Relaxed point defects in Hg2Ti3Ta2O13 (C2/c)

Each is one defect in a periodic cell, named by the atoms that it adds and removes. Nearby atoms may have rearranged, and its site needn't be the most stable one. Unless it was free, the lattice is the bulk crystal's, which may come from another functional.

One O vacancy (Hg16O103Ta16Ti24), relaxed in r2SCAN+U:
159
Lattice="-0.2224 9.4908 -5.5494 0 18.9816 0 18.8181 2.3727 -4.6703" pbc="T T T"
Hg 17.605 18.072 -9.665
O 18.649 26.354 -8.821
Ta 14.226 10.643 -8.684
Ta 14.188 15.386 -8.693
Ta 14.208 20.168 -8.705
Ta 14.243 24.905 -8.671
O 12.355 11.545 -8.435
O 15.899 14.625 -8.366
O 12.344 16.299 -8.443
O 12.347 21.041 -8.445
O 12.355 25.798 -8.443
O 15.919 9.864 -8.346
O 15.888 19.38 -8.335
O 15.963 24.191 -8.346
O 10.898 13.947 -7.977
O 10.913 18.692 -7.993
O 10.907 23.431 -8.001
O 10.907 28.168 -7.989
Ti 9.233 13.075 -7.857
Ti 9.196 22.484 -7.855
Ti 9.232 27.337 -7.833
O 14.775 12.103 -7.433
O 14.761 16.826 -7.431
O 14.764 21.601 -7.443
O 14.766 26.343 -7.411
Hg 17.368 10.634 -7.168
Hg 17.353 15.401 -7.234
Hg 17.319 20.193 -7.143
Hg 17.316 24.96 -7.029
O 13.455 9.784 -6.864
O 13.41 14.52 -6.886
Ti 11.668 15.478 -6.887
O 13.419 19.27 -6.892
Ti 11.648 20.125 -6.94
O 13.423 24.018 -6.887
Ti 11.716 25.021 -6.852
Ti 11.754 10.771 -6.817
O 9.975 11.575 -6.714
O 9.96 16.32 -6.719
O 9.963 21.059 -6.722
O 9.962 25.811 -6.719
O 8.51 9.199 -6.275
O 8.527 13.944 -6.268
O 8.527 18.691 -6.267
O 8.526 23.437 -6.268
Ti 6.748 27.323 -6.252
Ti 6.792 13.162 -6.198
Ti 6.758 22.635 -6.246
O 18.753 11.562 -6.052
O 5.077 12.145 -6.097
O 5.068 16.902 -6.094
Ti 6.803 17.863 -6.141
O 5.062 21.649 -6.098
O 5.026 26.392 -6.12
Ta 14.473 8.355 -5.866
Ta 14.355 13.082 -5.92
Ta 14.339 17.809 -5.926
Ta 14.319 22.546 -5.914
O 18.648 6.847 -5.759
Hg 1.164 17.823 -5.837
Hg 1.109 27.24 -5.812
O 12.45 7.417 -5.686
O 12.473 12.159 -5.678
Hg 1.131 13.025 -5.745
O 12.457 16.906 -5.681
O 12.454 21.644 -5.671
O 3.714 9.725 -5.554
O 16.042 13.89 -5.616
O 3.727 14.453 -5.563
O 16.05 18.55 -5.588
O 3.721 19.231 -5.55
O 16.011 23.323 -5.586
O 3.722 23.97 -5.581
O 16.188 8.971 -5.529
O 11.027 9.767 -5.205
O 11.022 14.521 -5.197
O 11.017 19.252 -5.207
O 11.016 23.999 -5.207
Ti 9.285 10.726 -5.115
Ti 9.3 15.471 -5.06
Ti 9.283 20.156 -5.094
Ti 9.296 24.879 -5.128
O 7.571 6.804 -4.997
O 7.585 11.549 -4.985
O 7.577 16.315 -4.985
O 7.583 21.047 -4.978
O 14.833 6.852 -4.666
O 14.908 11.629 -4.675
O 14.863 16.376 -4.651
O 2.601 17.012 -4.651
O 14.879 21.103 -4.656
O 2.561 7.487 -4.636
O 2.592 12.249 -4.621
O 2.527 21.824 -4.637
O 6.131 9.179 -4.539
O 6.141 13.941 -4.539
O 6.137 18.682 -4.54
O 6.131 23.436 -4.538
Hg 17.466 3.596 -4.405
Hg 17.489 13.157 -4.408
Hg 17.472 17.786 -4.383
Ta 4.25 8.266 -4.305
Ta 4.3 13.014 -4.3
Ta 4.283 17.799 -4.283
Ta 4.248 22.536 -4.31
Ti 11.75 8.323 -4.165
O -0.166 9.84 -4.157
O -0.165 19.379 -4.156
Ti 11.757 22.505 -4.157
O 13.52 4.43 -4.11
O 13.562 9.192 -4.134
Ti 11.755 13.135 -4.071
O 13.554 13.936 -4.108
Ti 11.764 17.815 -4.119
O 13.535 18.682 -4.118
O 10.083 7.401 -3.955
O 10.079 12.147 -3.95
O 10.078 16.89 -3.95
O 10.074 21.629 -3.941
O 8.633 5.025 -3.494
Ti 6.915 5.894 -3.456
O 8.639 9.762 -3.497
O 8.623 14.531 -3.488
O 8.631 19.269 -3.484
Ti 6.91 10.572 -3.438
Ti 6.935 15.402 -3.361
Ti 6.949 20.232 -3.374
O 5.172 6.824 -3.319
O 5.187 11.55 -3.325
Hg 0.873 15.698 -3.321
O 5.139 16.314 -3.303
O 5.154 21.058 -3.324
Hg 1.23 5.921 -3.04
Hg 1.235 10.718 -3.025
Hg 1.22 20.276 -3.025
O 3.849 4.525 -2.79
O 3.831 9.245 -2.786
O 3.873 13.973 -2.778
O 3.798 18.752 -2.764
Ti 9.373 8.263 -2.354
O 7.677 2.658 -2.222
O 7.695 7.409 -2.225
O 7.689 12.162 -2.214
O 7.67 16.894 -2.225
O 2.512 16.087 -1.904
O 2.657 6.695 -1.848
O 6.253 9.774 -1.759
O 2.695 11.464 -1.849
O 6.252 14.534 -1.758
O 6.23 19.267 -1.759
O 2.667 21.011 -1.817
O 6.246 5.04 -1.75
O 0.058 13.97 -1.667
Ta 4.228 15.473 -1.576
Ta 4.369 5.963 -1.51
Ta 4.385 10.689 -1.528
Ta 4.354 20.201 -1.517
O -0.047 18.679 -1.382
Hg 1.391 13.104 -0.398
